Relaxed structures from a DFT study of these cases:
- a single Ag adatom on bare TiN(100)
- a 2-atom Ag cluster on bare TiN(100)
- a 3-atom Ag cluster on bare TiN(100)
- a 4-atom Ag cluster on bare TiN(100)
- a 5-atom Ag cluster on bare TiN(100)
- a 6-atom Ag cluster on bare TiN(100)

They can include metastable forms and reference structures, such as a clean host or a free molecule. Learned potentials proposed many of the starting structures, and made any amorphous part.

A slab (Ag4N52Ti52), relaxed in RPBE with the first 52 atoms held:
108
Lattice="10.77 0 0 0 10.77 0 0 0 24.9" pbc="T T F"
N 0 0 2
Ti 2.071 0.414 2
N 4.142 0.828 2
Ti 6.214 1.243 2
N 8.285 1.657 2
Ti 10.356 2.071 2
N 1.657 2.485 2
Ti 3.728 2.9 2
N 5.799 3.314 2
Ti 7.87 3.728 2
N 9.942 4.142 2
Ti 1.243 4.556 2
N 3.314 4.971 2
Ti 5.385 5.385 2
N 7.456 5.799 2
Ti 9.527 6.214 2
N 0.828 6.628 2
Ti 2.9 7.042 2
N 4.971 7.456 2
Ti 7.042 7.87 2
N 9.113 8.285 2
Ti 0.414 8.699 2
N 2.485 9.113 2
Ti 4.556 9.527 2
N 6.628 9.942 2
Ti 8.699 10.356 2
Ti 0 0 4.112
N 2.071 0.414 4.112
Ti 4.142 0.828 4.112
N 6.214 1.243 4.112
Ti 8.285 1.657 4.112
N 10.356 2.071 4.112
Ti 1.657 2.485 4.112
N 3.728 2.9 4.112
Ti 5.799 3.314 4.112
N 7.87 3.728 4.112
Ti 9.942 4.142 4.112
N 1.243 4.556 4.112
Ti 3.314 4.971 4.112
N 5.385 5.385 4.112
Ti 7.456 5.799 4.112
N 9.527 6.214 4.112
Ti 0.828 6.628 4.112
N 2.9 7.042 4.112
Ti 4.971 7.456 4.112
N 7.042 7.87 4.112
Ti 9.113 8.285 4.112
N 0.414 8.699 4.112
Ti 2.485 9.113 4.112
N 4.556 9.527 4.112
Ti 6.628 9.942 4.112
N 8.699 10.356 4.112
N 0 0.001 6.282
Ti 2.068 0.424 6.272
N 4.14 0.83 6.279
Ti 6.211 1.245 6.272
N 8.286 1.66 6.284
Ti 10.364 2.087 6.277
N 1.657 2.489 6.31
Ti 3.713 2.909 6.28
N 5.798 3.315 6.277
Ti 7.881 3.731 6.271
N 9.945 4.145 6.309
Ti 1.243 4.556 6.288
N 3.311 4.968 6.31
Ti 5.374 5.383 6.272
N 7.457 5.798 6.277
Ti 9.543 6.204 6.279
N 0.829 6.624 6.309
Ti 2.891 7.026 6.277
N 4.969 7.453 6.284
Ti 7.045 7.868 6.272
N 9.115 8.283 6.279
Ti 0.417 8.689 6.272
N 2.485 9.112 6.282
Ti 4.556 9.523 6.273
N 6.628 9.941 6.278
Ti 8.7 10.36 6.273
Ti 4.142 0.829 8.307
Ti 8.278 1.662 8.313
Ti 5.798 3.315 8.305
Ti 7.457 5.797 8.305
Ti 4.977 7.451 8.313
Ti 9.113 8.284 8.307
Ti 2.483 9.118 8.31
Ti 6.628 9.941 8.303
Ti 0.002 10.765 8.31
N 10.341 2.05 8.434
Ti 1.665 2.478 8.408
N 3.75 2.885 8.442
Ti 9.933 4.152 8.408
N 1.243 4.557 8.388
Ti 3.322 4.96 8.409
N 9.505 6.228 8.442
Ti 0.821 6.635 8.407
N 2.914 7.064 8.433
N 2.074 0.407 8.469
N 6.214 1.24 8.476
N 7.863 3.728 8.466
N 5.392 5.385 8.467
N 7.042 7.873 8.476
N 0.411 8.706 8.469
N 4.559 9.526 8.475
N 8.696 10.357 8.475
Ag 10.712 2.633 11.046
Ag 2.533 6.478 11.041
Ag 2.487 3.717 11.165
Ag 10.756 5.399 11.165

A slab (Ag4N52Ti52), relaxed in PBEsol with the first 52 atoms held:
108
Lattice="10.77 0 0 0 10.77 0 0 0 24.9" pbc="T T F"
N 0 0 2
Ti 2.071 0.414 2
N 4.142 0.828 2
Ti 6.214 1.243 2
N 8.285 1.657 2
Ti 10.356 2.071 2
N 1.657 2.485 2
Ti 3.728 2.9 2
N 5.799 3.314 2
Ti 7.87 3.728 2
N 9.942 4.142 2
Ti 1.243 4.556 2
N 3.314 4.971 2
Ti 5.385 5.385 2
N 7.456 5.799 2
Ti 9.527 6.214 2
N 0.828 6.628 2
Ti 2.9 7.042 2
N 4.971 7.456 2
Ti 7.042 7.87 2
N 9.113 8.285 2
Ti 0.414 8.699 2
N 2.485 9.113 2
Ti 4.556 9.527 2
N 6.628 9.942 2
Ti 8.699 10.356 2
Ti 0 0 4.112
N 2.071 0.414 4.112
Ti 4.142 0.828 4.112
N 6.214 1.243 4.112
Ti 8.285 1.657 4.112
N 10.356 2.071 4.112
Ti 1.657 2.485 4.112
N 3.728 2.9 4.112
Ti 5.799 3.314 4.112
N 7.87 3.728 4.112
Ti 9.942 4.142 4.112
N 1.243 4.556 4.112
Ti 3.314 4.971 4.112
N 5.385 5.385 4.112
Ti 7.456 5.799 4.112
N 9.527 6.214 4.112
Ti 0.828 6.628 4.112
N 2.9 7.042 4.112
Ti 4.971 7.456 4.112
N 7.042 7.87 4.112
Ti 9.113 8.285 4.112
N 0.414 8.699 4.112
Ti 2.485 9.113 4.112
N 4.556 9.527 4.112
Ti 6.628 9.942 4.112
N 8.699 10.356 4.112
N 0 0.001 6.224
Ti 2.068 0.425 6.206
N 4.14 0.83 6.221
Ti 6.21 1.245 6.205
N 8.286 1.66 6.226
Ti 10.365 2.088 6.212
N 1.656 2.488 6.242
Ti 3.712 2.909 6.211
N 5.798 3.314 6.22
Ti 7.881 3.731 6.205
N 9.944 4.144 6.241
Ti 1.243 4.557 6.213
N 3.312 4.969 6.242
Ti 5.375 5.382 6.206
N 7.457 5.799 6.22
Ti 9.543 6.204 6.211
N 0.829 6.625 6.241
Ti 2.891 7.026 6.212
N 4.969 7.453 6.226
Ti 7.046 7.869 6.205
N 9.115 8.283 6.221
Ti 0.417 8.688 6.206
N 2.485 9.112 6.224
Ti 4.556 9.523 6.206
N 6.628 9.942 6.22
Ti 8.7 10.36 6.206
Ti 4.144 0.83 8.205
Ti 8.274 1.66 8.209
Ti 5.8 3.315 8.203
Ti 7.456 5.798 8.203
Ti 4.981 7.453 8.209
Ti 9.111 8.283 8.205
Ti 2.483 9.124 8.206
Ti 6.628 9.942 8.2
Ti 0.002 10.759 8.206
N 2.075 0.407 8.349
N 10.337 2.042 8.324
Ti 1.675 2.473 8.276
N 3.751 2.885 8.334
N 7.862 3.728 8.346
Ti 9.925 4.159 8.276
N 1.243 4.557 8.256
Ti 3.331 4.955 8.277
N 5.394 5.385 8.347
N 9.504 6.229 8.334
Ti 0.811 6.64 8.276
N 2.919 7.071 8.324
N 0.41 8.707 8.349
N 6.214 1.239 8.356
N 7.041 7.874 8.356
N 4.56 9.528 8.355
N 8.695 10.355 8.355
Ag 10.736 2.656 10.663
Ag 2.515 6.457 10.662
Ag 2.41 3.773 10.846
Ag 0.072 5.34 10.847

A slab (Ag4N52Ti52), relaxed in RPBE with the first 52 atoms held:
108
Lattice="10.77 0 0 0 10.77 0 0 0 24.9" pbc="T T F"
N 0 0 2
Ti 2.071 0.414 2
N 4.142 0.828 2
Ti 6.214 1.243 2
N 8.285 1.657 2
Ti 10.356 2.071 2
N 1.657 2.485 2
Ti 3.728 2.9 2
N 5.799 3.314 2
Ti 7.87 3.728 2
N 9.942 4.142 2
Ti 1.243 4.556 2
N 3.314 4.971 2
Ti 5.385 5.385 2
N 7.456 5.799 2
Ti 9.527 6.214 2
N 0.828 6.628 2
Ti 2.9 7.042 2
N 4.971 7.456 2
Ti 7.042 7.87 2
N 9.113 8.285 2
Ti 0.414 8.699 2
N 2.485 9.113 2
Ti 4.556 9.527 2
N 6.628 9.942 2
Ti 8.699 10.356 2
Ti 0 0 4.112
N 2.071 0.414 4.112
Ti 4.142 0.828 4.112
N 6.214 1.243 4.112
Ti 8.285 1.657 4.112
N 10.356 2.071 4.112
Ti 1.657 2.485 4.112
N 3.728 2.9 4.112
Ti 5.799 3.314 4.112
N 7.87 3.728 4.112
Ti 9.942 4.142 4.112
N 1.243 4.556 4.112
Ti 3.314 4.971 4.112
N 5.385 5.385 4.112
Ti 7.456 5.799 4.112
N 9.527 6.214 4.112
Ti 0.828 6.628 4.112
N 2.9 7.042 4.112
Ti 4.971 7.456 4.112
N 7.042 7.87 4.112
Ti 9.113 8.285 4.112
N 0.414 8.699 4.112
Ti 2.485 9.113 4.112
N 4.556 9.527 4.112
Ti 6.628 9.942 4.112
N 8.699 10.356 4.112
N 0.002 0 6.277
Ti 2.087 0.415 6.28
N 4.143 0.829 6.303
Ti 6.199 1.242 6.278
N 8.282 1.656 6.276
Ti 10.359 2.07 6.27
N 1.658 2.484 6.28
Ti 3.731 2.885 6.277
N 5.799 3.312 6.287
Ti 7.87 3.723 6.274
N 9.942 4.141 6.277
Ti 1.245 4.557 6.272
N 3.314 4.971 6.287
Ti 5.384 5.381 6.273
N 7.456 5.798 6.278
Ti 9.528 6.213 6.273
N 0.83 6.629 6.287
Ti 2.9 7.048 6.271
N 4.968 7.458 6.287
Ti 7.037 7.87 6.271
N 9.112 8.285 6.277
Ti 0.419 8.701 6.273
N 2.487 9.114 6.302
Ti 4.552 9.542 6.287
N 6.626 9.943 6.278
Ti 8.694 10.358 6.268
Ti 10.761 0.001 8.3
Ti 8.288 1.657 8.301
Ti 1.653 2.478 8.311
Ti 5.805 3.314 8.322
Ti 9.941 4.137 8.303
Ti 3.314 4.95 8.313
Ti 7.461 5.794 8.304
Ti 0.803 6.624 8.315
Ti 5.001 7.456 8.316
Ti 9.109 8.287 8.301
Ti 2.475 9.143 8.347
Ti 6.63 9.947 8.306
Ti 4.146 0.837 8.435
N 6.233 1.24 8.446
N 4.581 9.523 8.449
N 2.054 0.416 8.456
N 10.353 2.072 8.476
N 3.718 2.92 8.45
N 7.872 3.726 8.48
N 1.237 4.553 8.472
N 5.392 5.381 8.47
N 9.527 6.213 8.483
N 2.893 7.029 8.514
N 7.043 7.869 8.481
N 0.404 8.702 8.469
N 8.701 10.357 8.475
Ag 2.988 7.334 10.79
Ag 4.274 1.85 11.226
Ag 3.725 9.997 11.302
Ag 3.366 8.091 13.319

A slab (Ag4N52Ti52), relaxed in PBEsol with the first 52 atoms held:
108
Lattice="10.77 0 0 0 10.77 0 0 0 24.9" pbc="T T F"
N 0 0 2
Ti 2.071 0.414 2
N 4.142 0.828 2
Ti 6.214 1.243 2
N 8.285 1.657 2
Ti 10.356 2.071 2
N 1.657 2.485 2
Ti 3.728 2.9 2
N 5.799 3.314 2
Ti 7.87 3.728 2
N 9.942 4.142 2
Ti 1.243 4.556 2
N 3.314 4.971 2
Ti 5.385 5.385 2
N 7.456 5.799 2
Ti 9.527 6.214 2
N 0.828 6.628 2
Ti 2.9 7.042 2
N 4.971 7.456 2
Ti 7.042 7.87 2
N 9.113 8.285 2
Ti 0.414 8.699 2
N 2.485 9.113 2
Ti 4.556 9.527 2
N 6.628 9.942 2
Ti 8.699 10.356 2
Ti 0 0 4.112
N 2.071 0.414 4.112
Ti 4.142 0.828 4.112
N 6.214 1.243 4.112
Ti 8.285 1.657 4.112
N 10.356 2.071 4.112
Ti 1.657 2.485 4.112
N 3.728 2.9 4.112
Ti 5.799 3.314 4.112
N 7.87 3.728 4.112
Ti 9.942 4.142 4.112
N 1.243 4.556 4.112
Ti 3.314 4.971 4.112
N 5.385 5.385 4.112
Ti 7.456 5.799 4.112
N 9.527 6.214 4.112
Ti 0.828 6.628 4.112
N 2.9 7.042 4.112
Ti 4.971 7.456 4.112
N 7.042 7.87 4.112
Ti 9.113 8.285 4.112
N 0.414 8.699 4.112
Ti 2.485 9.113 4.112
N 4.556 9.527 4.112
Ti 6.628 9.942 4.112
N 8.699 10.356 4.112
N 0.002 0.001 6.218
Ti 2.088 0.417 6.212
N 4.144 0.829 6.232
Ti 6.2 1.242 6.206
N 8.284 1.656 6.216
Ti 10.36 2.071 6.202
N 1.659 2.484 6.222
Ti 3.732 2.884 6.209
N 5.799 3.313 6.23
Ti 7.869 3.725 6.205
N 9.941 4.141 6.217
Ti 1.243 4.556 6.204
N 3.314 4.968 6.232
Ti 5.385 5.382 6.207
N 7.456 5.797 6.218
Ti 9.525 6.212 6.204
N 0.828 6.627 6.226
Ti 2.902 7.046 6.209
N 4.969 7.459 6.229
Ti 7.037 7.87 6.205
N 9.111 8.285 6.218
Ti 0.417 8.7 6.203
N 2.485 9.114 6.233
Ti 4.55 9.543 6.22
N 6.626 9.943 6.223
Ti 8.695 10.357 6.2
Ti 10.76 0.005 8.196
Ti 8.288 1.659 8.193
Ti 1.65 2.476 8.207
Ti 5.809 3.316 8.221
Ti 9.94 4.135 8.197
Ti 3.315 4.938 8.213
Ti 7.465 5.791 8.2
Ti 0.794 6.618 8.207
Ti 5.022 7.448 8.217
Ti 9.111 8.286 8.197
Ti 2.441 9.144 8.221
Ti 6.648 9.953 8.207
N 2.052 0.415 8.341
Ti 4.15 0.858 8.293
N 6.242 1.245 8.315
N 3.717 2.92 8.347
N 1.234 4.553 8.35
N 4.581 9.517 8.343
N 10.354 2.072 8.354
N 7.874 3.726 8.358
N 5.393 5.38 8.353
N 9.526 6.21 8.361
N 2.879 7.026 8.351
N 7.047 7.868 8.358
N 0.405 8.701 8.352
N 8.701 10.358 8.354
Ag 3.125 7.259 10.491
Ag 4.171 9.81 10.62
Ag 4.422 1.641 10.94
Ag 3.745 8.327 12.765

A slab (Ag5N52Ti52), relaxed in r2SCAN+rVV10 with the first 52 atoms held:
109
Lattice="10.77 0 0 0 10.77 0 0 0 24.9" pbc="T T F"
N 0 0 2
Ti 2.071 0.414 2
N 4.142 0.828 2
Ti 6.214 1.243 2
N 8.285 1.657 2
Ti 10.356 2.071 2
N 1.657 2.485 2
Ti 3.728 2.9 2
N 5.799 3.314 2
Ti 7.87 3.728 2
N 9.942 4.142 2
Ti 1.243 4.556 2
N 3.314 4.971 2
Ti 5.385 5.385 2
N 7.456 5.799 2
Ti 9.527 6.214 2
N 0.828 6.628 2
Ti 2.9 7.042 2
N 4.971 7.456 2
Ti 7.042 7.87 2
N 9.113 8.285 2
Ti 0.414 8.699 2
N 2.485 9.113 2
Ti 4.556 9.527 2
N 6.628 9.942 2
Ti 8.699 10.356 2
Ti 0 0 4.112
N 2.071 0.414 4.112
Ti 4.142 0.828 4.112
N 6.214 1.243 4.112
Ti 8.285 1.657 4.112
N 10.356 2.071 4.112
Ti 1.657 2.485 4.112
N 3.728 2.9 4.112
Ti 5.799 3.314 4.112
N 7.87 3.728 4.112
Ti 9.942 4.142 4.112
N 1.243 4.556 4.112
Ti 3.314 4.971 4.112
N 5.385 5.385 4.112
Ti 7.456 5.799 4.112
N 9.527 6.214 4.112
Ti 0.828 6.628 4.112
N 2.9 7.042 4.112
Ti 4.971 7.456 4.112
N 7.042 7.87 4.112
Ti 9.113 8.285 4.112
N 0.414 8.699 4.112
Ti 2.485 9.113 4.112
N 4.556 9.527 4.112
Ti 6.628 9.942 4.112
N 8.699 10.356 4.112
Ti 2.075 0.419 6.233
Ti 6.203 1.238 6.224
N 8.285 1.655 6.241
Ti 10.37 2.064 6.23
N 1.658 2.484 6.248
Ti 3.723 2.882 6.234
N 5.798 3.31 6.25
Ti 7.874 3.726 6.225
N 9.943 4.142 6.244
Ti 1.244 4.547 6.226
N 3.314 4.968 6.248
Ti 5.383 5.378 6.228
N 7.455 5.798 6.24
Ti 9.527 6.217 6.225
N 0.829 6.63 6.248
Ti 2.898 7.051 6.224
N 4.968 7.457 6.24
Ti 7.038 7.871 6.225
N 9.114 8.286 6.244
Ti 0.419 8.713 6.229
Ti 4.546 9.539 6.231
N 6.627 9.942 6.24
Ti 8.706 10.356 6.226
N 0.002 0.002 6.259
N 4.141 0.829 6.256
N 2.485 9.116 6.254
Ti 8.286 1.654 8.239
Ti 7.454 5.799 8.239
Ti 0.83 6.626 8.249
Ti 4.971 7.457 8.239
Ti 9.103 8.285 8.245
Ti 6.632 9.943 8.242
Ti 10.76 0.012 8.309
N 2.071 0.422 8.298
Ti 4.16 0.812 8.327
N 10.337 2.075 8.35
Ti 1.643 2.477 8.302
N 3.74 2.919 8.346
Ti 5.813 3.31 8.252
Ti 9.928 4.139 8.25
Ti 3.32 4.981 8.251
Ti 2.496 9.114 8.294
N 6.227 1.239 8.366
N 7.869 3.728 8.393
N 1.235 4.585 8.359
N 5.388 5.384 8.392
N 9.522 6.214 8.389
N 2.904 7.038 8.382
N 7.043 7.866 8.39
N 0.399 8.678 8.358
N 4.574 9.511 8.371
N 8.692 10.354 8.382
Ag 3.576 2.278 10.782
Ag 1.282 3.823 10.807
Ag 0.847 9.275 10.754
Ag 3.387 10.362 10.933
Ag 1.071 1.147 11.068

A slab (Ag5N52Ti52), relaxed in r2SCAN+rVV10 with the first 52 atoms held:
109
Lattice="10.77 0 0 0 10.77 0 0 0 24.9" pbc="T T F"
N 0 0 2
Ti 2.071 0.414 2
N 4.142 0.828 2
Ti 6.214 1.243 2
N 8.285 1.657 2
Ti 10.356 2.071 2
N 1.657 2.485 2
Ti 3.728 2.9 2
N 5.799 3.314 2
Ti 7.87 3.728 2
N 9.942 4.142 2
Ti 1.243 4.556 2
N 3.314 4.971 2
Ti 5.385 5.385 2
N 7.456 5.799 2
Ti 9.527 6.214 2
N 0.828 6.628 2
Ti 2.9 7.042 2
N 4.971 7.456 2
Ti 7.042 7.87 2
N 9.113 8.285 2
Ti 0.414 8.699 2
N 2.485 9.113 2
Ti 4.556 9.527 2
N 6.628 9.942 2
Ti 8.699 10.356 2
Ti 0 0 4.112
N 2.071 0.414 4.112
Ti 4.142 0.828 4.112
N 6.214 1.243 4.112
Ti 8.285 1.657 4.112
N 10.356 2.071 4.112
Ti 1.657 2.485 4.112
N 3.728 2.9 4.112
Ti 5.799 3.314 4.112
N 7.87 3.728 4.112
Ti 9.942 4.142 4.112
N 1.243 4.556 4.112
Ti 3.314 4.971 4.112
N 5.385 5.385 4.112
Ti 7.456 5.799 4.112
N 9.527 6.214 4.112
Ti 0.828 6.628 4.112
N 2.9 7.042 4.112
Ti 4.971 7.456 4.112
N 7.042 7.87 4.112
Ti 9.113 8.285 4.112
N 0.414 8.699 4.112
Ti 2.485 9.113 4.112
N 4.556 9.527 4.112
Ti 6.628 9.942 4.112
N 8.699 10.356 4.112
N -0.001 0.003 6.248
Ti 2.071 0.431 6.229
Ti 6.205 1.254 6.229
N 8.285 1.658 6.247
Ti 10.366 2.072 6.232
Ti 3.727 2.906 6.241
Ti 7.858 3.724 6.229
N 9.944 4.141 6.247
Ti 1.261 4.547 6.237
N 3.315 4.97 6.248
Ti 5.375 5.369 6.24
N 7.455 5.795 6.245
Ti 9.533 6.211 6.227
N 0.831 6.627 6.247
Ti 2.902 7.031 6.224
N 4.971 7.453 6.246
Ti 7.042 7.864 6.228
N 9.113 8.284 6.24
Ti 0.413 8.705 6.225
N 2.486 9.114 6.239
Ti 4.557 9.53 6.219
N 6.626 9.942 6.24
Ti 8.696 10.357 6.228
N 4.141 0.831 6.256
N 1.659 2.487 6.251
N 5.797 3.313 6.252
Ti 9.94 4.138 8.245
Ti 7.462 5.796 8.243
Ti 0.828 6.642 8.249
Ti 4.968 7.472 8.247
Ti 9.111 8.286 8.239
Ti 2.483 9.113 8.236
Ti 6.63 9.943 8.239
N 2.07 0.394 8.342
Ti 4.145 0.803 8.278
N 6.22 1.22 8.343
Ti 8.287 1.656 8.253
Ti 1.659 2.471 8.317
N 3.728 2.902 8.326
Ti 5.803 3.295 8.317
Ti 3.31 5.001 8.31
Ti 10.768 10.768 8.253
N 10.337 2.069 8.371
N 7.889 3.735 8.37
N 1.223 4.566 8.365
N 5.403 5.403 8.369
N 9.527 6.217 8.389
N 2.896 7.062 8.35
N 7.046 7.871 8.389
N 0.413 8.699 8.392
N 4.557 9.524 8.39
N 8.697 10.352 8.393
Ag 3.802 2.376 10.838
Ag 2.038 4.493 10.849
Ag 4.704 4.974 10.844
Ag 1.184 1.852 11.032
Ag 6.439 2.799 11.019

A slab (Ag5N52Ti52), relaxed in r2SCAN+rVV10 with the first 52 atoms held:
109
Lattice="10.77 0 0 0 10.77 0 0 0 24.9" pbc="T T F"
N 0 0 2
Ti 2.071 0.414 2
N 4.142 0.828 2
Ti 6.214 1.243 2
N 8.285 1.657 2
Ti 10.356 2.071 2
N 1.657 2.485 2
Ti 3.728 2.9 2
N 5.799 3.314 2
Ti 7.87 3.728 2
N 9.942 4.142 2
Ti 1.243 4.556 2
N 3.314 4.971 2
Ti 5.385 5.385 2
N 7.456 5.799 2
Ti 9.527 6.214 2
N 0.828 6.628 2
Ti 2.9 7.042 2
N 4.971 7.456 2
Ti 7.042 7.87 2
N 9.113 8.285 2
Ti 0.414 8.699 2
N 2.485 9.113 2
Ti 4.556 9.527 2
N 6.628 9.942 2
Ti 8.699 10.356 2
Ti 0 0 4.112
N 2.071 0.414 4.112
Ti 4.142 0.828 4.112
N 6.214 1.243 4.112
Ti 8.285 1.657 4.112
N 10.356 2.071 4.112
Ti 1.657 2.485 4.112
N 3.728 2.9 4.112
Ti 5.799 3.314 4.112
N 7.87 3.728 4.112
Ti 9.942 4.142 4.112
N 1.243 4.556 4.112
Ti 3.314 4.971 4.112
N 5.385 5.385 4.112
Ti 7.456 5.799 4.112
N 9.527 6.214 4.112
Ti 0.828 6.628 4.112
N 2.9 7.042 4.112
Ti 4.971 7.456 4.112
N 7.042 7.87 4.112
Ti 9.113 8.285 4.112
N 0.414 8.699 4.112
Ti 2.485 9.113 4.112
N 4.556 9.527 4.112
Ti 6.628 9.942 4.112
N 8.699 10.356 4.112
Ti 2.074 0.414 6.226
N 4.144 0.827 6.243
Ti 6.214 1.236 6.221
N 8.284 1.656 6.242
Ti 10.356 2.068 6.226
N 1.657 2.485 6.24
Ti 3.728 2.903 6.226
N 5.8 3.315 6.242
Ti 7.87 3.735 6.221
N 9.94 4.143 6.243
Ti 1.24 4.556 6.225
N 3.315 4.973 6.243
Ti 5.391 5.396 6.232
Ti 9.516 6.22 6.231
N 0.827 6.628 6.242
Ti 2.906 7.042 6.221
Ti 7.042 7.87 6.229
Ti 0.407 8.698 6.222
N 2.487 9.113 6.242
Ti 4.568 9.521 6.231
Ti 8.693 10.345 6.231
N 10.769 10.768 6.243
N 7.455 5.801 6.252
N 4.973 7.457 6.252
N 9.111 8.284 6.252
N 6.629 9.94 6.252
Ti 0.005 0.002 8.244
Ti 4.139 0.834 8.244
Ti 8.284 1.666 8.241
Ti 1.657 2.485 8.238
Ti 5.8 3.305 8.241
Ti 9.945 4.137 8.244
Ti 3.308 4.968 8.244
Ti 0.837 6.628 8.241
Ti 2.476 9.113 8.241
Ti 7.459 5.78 8.29
Ti 4.951 7.454 8.289
N 7.042 7.87 8.291
Ti 9.132 8.287 8.291
Ti 6.626 9.961 8.29
N 2.07 0.417 8.389
N 6.211 1.253 8.37
N 10.359 2.072 8.389
N 3.725 2.899 8.389
N 7.873 3.717 8.37
N 1.244 4.553 8.389
N 5.373 5.369 8.392
N 9.543 6.202 8.391
N 2.889 7.04 8.37
N 0.425 8.701 8.37
N 4.541 9.539 8.392
N 8.71 10.372 8.391
Ag 5.911 6.178 10.735
Ag 8.729 6.742 10.739
Ag 5.349 8.999 10.736
Ag 8.168 9.558 10.739
Ag 7.034 7.868 12.474

A slab (Ag5N52Ti52), relaxed in RPBE with the first 52 atoms held:
109
Lattice="10.77 0 0 0 10.77 0 0 0 24.9" pbc="T T F"
N 0 0 2
Ti 2.071 0.414 2
N 4.142 0.828 2
Ti 6.214 1.243 2
N 8.285 1.657 2
Ti 10.356 2.071 2
N 1.657 2.485 2
Ti 3.728 2.9 2
N 5.799 3.314 2
Ti 7.87 3.728 2
N 9.942 4.142 2
Ti 1.243 4.556 2
N 3.314 4.971 2
Ti 5.385 5.385 2
N 7.456 5.799 2
Ti 9.527 6.214 2
N 0.828 6.628 2
Ti 2.9 7.042 2
N 4.971 7.456 2
Ti 7.042 7.87 2
N 9.113 8.285 2
Ti 0.414 8.699 2
N 2.485 9.113 2
Ti 4.556 9.527 2
N 6.628 9.942 2
Ti 8.699 10.356 2
Ti 0 0 4.112
N 2.071 0.414 4.112
Ti 4.142 0.828 4.112
N 6.214 1.243 4.112
Ti 8.285 1.657 4.112
N 10.356 2.071 4.112
Ti 1.657 2.485 4.112
N 3.728 2.9 4.112
Ti 5.799 3.314 4.112
N 7.87 3.728 4.112
Ti 9.942 4.142 4.112
N 1.243 4.556 4.112
Ti 3.314 4.971 4.112
N 5.385 5.385 4.112
Ti 7.456 5.799 4.112
N 9.527 6.214 4.112
Ti 0.828 6.628 4.112
N 2.9 7.042 4.112
Ti 4.971 7.456 4.112
N 7.042 7.87 4.112
Ti 9.113 8.285 4.112
N 0.414 8.699 4.112
Ti 2.485 9.113 4.112
N 4.556 9.527 4.112
Ti 6.628 9.942 4.112
N 8.699 10.356 4.112
N 0.004 0.002 6.303
Ti 2.075 0.421 6.291
N 4.14 0.829 6.303
Ti 6.202 1.238 6.276
N 8.286 1.655 6.28
Ti 10.371 2.064 6.285
N 1.659 2.483 6.299
Ti 3.722 2.882 6.285
N 5.798 3.31 6.289
Ti 7.874 3.724 6.274
N 9.943 4.141 6.283
Ti 1.245 4.546 6.272
N 3.313 4.968 6.284
Ti 5.383 5.378 6.276
N 7.455 5.798 6.279
Ti 9.527 6.216 6.271
N 0.829 6.629 6.282
Ti 2.898 7.051 6.271
N 4.968 7.458 6.278
Ti 7.038 7.872 6.273
N 9.114 8.286 6.282
Ti 0.42 8.713 6.275
N 2.486 9.117 6.298
Ti 4.545 9.54 6.283
N 6.627 9.942 6.279
Ti 8.706 10.358 6.276
Ti 8.286 1.653 8.307
Ti 5.81 3.31 8.32
Ti 9.932 4.141 8.317
Ti 3.317 4.978 8.314
Ti 7.454 5.799 8.305
Ti 0.829 6.626 8.308
Ti 4.971 7.455 8.304
Ti 9.104 8.285 8.311
Ti 6.631 9.943 8.309
Ti 10.765 0.003 8.382
N 2.071 0.42 8.412
Ti 4.154 0.818 8.412
N 10.34 2.076 8.446
Ti 1.646 2.488 8.394
N 3.735 2.918 8.435
N 1.237 4.581 8.441
N 0.402 8.681 8.438
Ti 2.49 9.113 8.368
N 6.227 1.24 8.459
N 7.87 3.728 8.48
N 5.387 5.384 8.479
N 9.523 6.214 8.475
N 2.903 7.037 8.471
N 7.042 7.866 8.477
N 4.574 9.511 8.454
N 8.693 10.353 8.473
Ag 3.694 2.186 11.125
Ag 0.826 9.167 11.093
Ag 1.339 3.794 11.199
Ag 3.46 10.233 11.234
Ag 1.059 1.085 11.398
